Relaxed point defects in W5Ta3Mo4 (C2/m)

Each is one defect in a periodic cell, named by the atoms that it adds and removes. Nearby atoms may have rearranged, and its site needn't be the most stable one. Unless it was free, the lattice is the bulk crystal's, which may come from another functional.

Cu in place of one Ta atom (CuMo20Ta14W25), relaxed in PBEsol:
60
Lattice="6.7204 4.4875 -4.7687 2.2406 -8.9749 -4.7695 -13.4395 4.4875 -0.0022" pbc="T T T"
W 2.231 -4.488 -7.921
W 6.733 -4.486 -7.915
Mo -4.47 -2.231 -7.929
Mo -0.003 -2.243 -7.925
Mo 4.481 -2.228 -7.93
W -2.257 0.022 -7.929
W 2.246 0.006 -7.92
Mo -4.471 2.225 -7.926
W -0.004 -4.494 -6.389
W 4.499 -4.509 -6.38
Mo -2.239 -2.259 -6.379
Mo -6.727 -2.225 -6.386
Mo 2.244 -2.244 -6.385
W -4.491 -0.001 -6.394
W 0.011 0.001 -6.389
W 4.468 0 -6.384
Mo -6.727 2.231 -6.382
Mo -2.24 2.25 -6.423
Mo 2.246 2.236 -6.365
W -4.46 4.482 -6.389
Ta -4.489 -6.722 -4.771
Ta 0.008 -6.729 -4.776
W -11.177 -4.454 -4.776
Ta -6.748 -4.454 -4.772
W -2.239 -4.487 -4.77
Ta 2.269 -4.521 -4.768
Ta 0.01 -2.253 -4.769
Cu -8.959 -2.244 -4.771
Ta -4.487 -2.246 -4.765
W -6.741 -0.033 -4.767
Ta -2.239 -0.005 -4.776
W 2.245 -0.004 -4.766
Ta -8.955 2.229 -4.772
Ta -4.487 2.235 -4.779
Ta 0.001 2.244 -4.77
Ta 4.489 2.253 -4.761
Ta -6.719 4.487 -4.771
W -2.244 4.492 -4.774
Ta 2.24 4.492 -4.763
Ta -4.483 6.746 -4.77
W -0.004 -4.494 -3.159
Mo -2.238 -2.252 -3.153
Mo -6.727 -2.233 -3.154
Mo 2.246 -2.248 -3.16
W -8.94 -0.015 -3.155
W -4.498 -0.003 -3.157
W 0.018 0.001 -3.151
Mo -6.727 2.233 -3.155
Mo -2.244 2.252 -3.175
W -8.978 4.493 -3.153
W -4.466 4.487 -3.155
Mo 2.242 2.238 -3.117
Mo 0.008 -2.233 -1.616
W -6.738 -0.001 -1.62
W -2.221 0.003 -1.614
Mo -8.965 2.248 -1.611
Mo 0.008 2.233 -1.617
Mo -4.481 2.252 -1.618
W -11.219 4.503 -1.618
W -6.715 4.494 -1.612

Cu in place of one W atom (CuMo20Ta15W24), relaxed in PBEsol:
60
Lattice="6.7204 4.4875 -4.7687 2.2406 -8.9749 -4.7695 -13.4395 4.4875 -0.0022" pbc="T T T"
W 2.223 -4.484 -7.93
W 6.737 -4.487 -7.924
Mo -4.463 -2.215 -7.921
Mo -0.011 -2.244 -7.917
Mo 4.482 -2.238 -7.926
Cu -2.262 -0.001 -7.873
W 2.249 -0.001 -7.922
Mo -4.458 2.213 -7.922
W -0.007 -4.491 -6.387
W 4.494 -4.485 -6.39
Mo -2.238 -2.271 -6.377
Mo -6.728 -2.243 -6.375
Mo 2.244 -2.234 -6.382
W -4.509 -0.002 -6.388
W 0.024 -0.004 -6.39
W 4.469 0 -6.386
Mo -6.721 2.235 -6.387
Mo 2.242 2.237 -6.385
Mo -2.237 2.271 -6.379
W -4.465 4.488 -6.391
Ta -4.486 -6.723 -4.769
Ta 0.007 -6.738 -4.77
W -11.192 -4.487 -4.771
Ta -6.743 -4.486 -4.756
W -2.239 -4.492 -4.766
Ta 2.249 -4.499 -4.773
Ta -8.962 -2.27 -4.757
Ta -4.482 -2.246 -4.775
Ta 0.001 -2.244 -4.776
W -6.727 -0.005 -4.769
Ta -2.243 -0.002 -4.818
W 2.245 0.002 -4.767
Ta -8.956 2.247 -4.769
Ta -4.477 2.24 -4.775
Ta -0.004 2.242 -4.776
Ta 4.489 2.248 -4.768
Ta -6.71 4.497 -4.772
W -2.244 4.495 -4.768
Ta 2.24 4.489 -4.775
Ta -4.481 6.759 -4.757
W -0.003 -4.493 -3.157
Mo -2.237 -2.252 -3.159
Mo -6.725 -2.242 -3.15
Mo 2.243 -2.237 -3.155
W -8.946 -0.005 -3.155
W -4.494 -0.004 -3.166
W 0.01 0.001 -3.162
Mo -6.72 2.236 -3.159
Mo -2.241 2.249 -3.161
Mo 2.238 2.241 -3.155
W -8.964 4.496 -3.154
W -4.468 4.493 -3.154
Mo 0.005 -2.23 -1.612
W -6.735 0.005 -1.618
W -2.23 -0.001 -1.634
Mo -8.966 2.242 -1.609
Mo 0.005 2.231 -1.613
Mo -4.477 2.252 -1.618
W -11.217 4.485 -1.624
W -6.706 4.484 -1.62

Cu in place of one Mo atom (CuMo19Ta15W25), relaxed in PBEsol:
60
Lattice="6.7204 4.4875 -4.7687 2.2406 -8.9749 -4.7695 -13.4395 4.4875 -0.0022" pbc="T T T"
W 2.232 -4.478 -7.923
W 6.75 -4.468 -7.915
Mo -4.478 -2.233 -7.924
Mo -0.003 -2.242 -7.925
Mo 4.487 -2.231 -7.929
W -2.271 0.022 -7.918
W 2.257 0.004 -7.921
Cu -4.479 2.226 -7.885
W -0.004 -4.492 -6.382
W 4.491 -4.492 -6.373
Mo -2.232 -2.252 -6.381
Mo -6.712 -2.234 -6.39
Mo 2.245 -2.228 -6.389
W -4.49 -0.011 -6.386
W 0.019 0.004 -6.382
W 4.472 0.002 -6.387
Mo -6.73 2.235 -6.38
Mo 2.246 2.241 -6.378
Mo -2.219 2.255 -6.379
W -4.458 4.493 -6.389
Ta -4.476 -6.726 -4.774
Ta 0.024 -6.73 -4.757
W -11.196 -4.474 -4.766
Ta -6.722 -4.476 -4.768
W -2.23 -4.491 -4.771
Ta 2.244 -4.506 -4.753
Ta -8.98 -2.24 -4.756
Ta -4.473 -2.248 -4.764
Ta 0.012 -2.249 -4.772
Ta 4.472 -2.246 -4.763
W -6.716 0 -4.772
Ta -2.234 0 -4.773
W 2.246 0.005 -4.769
Ta -4.475 2.243 -4.818
Ta 0.012 2.249 -4.76
Ta 4.492 2.252 -4.77
Ta -6.712 4.486 -4.773
W -2.238 4.491 -4.772
Ta 2.253 4.498 -4.766
Ta -4.482 6.746 -4.763
Mo -2.227 -2.256 -3.156
Mo -6.717 -2.233 -3.156
Mo 2.245 -2.237 -3.154
W -4.486 0.004 -3.161
W 0.021 0.002 -3.153
Mo -6.717 2.232 -3.164
Mo 2.252 2.247 -3.151
Mo -2.238 2.256 -3.159
W -8.969 4.491 -3.158
W -4.462 4.489 -3.16
W 0.004 -4.5 -3.148
W -8.944 -0.005 -3.144
Mo 0.007 -2.238 -1.619
W -6.727 0.004 -1.618
W -2.221 0.008 -1.613
Mo -8.96 2.241 -1.612
Mo 0.002 2.232 -1.613
Mo -4.478 2.255 -1.636
W -11.211 4.495 -1.614
W -6.701 4.487 -1.618
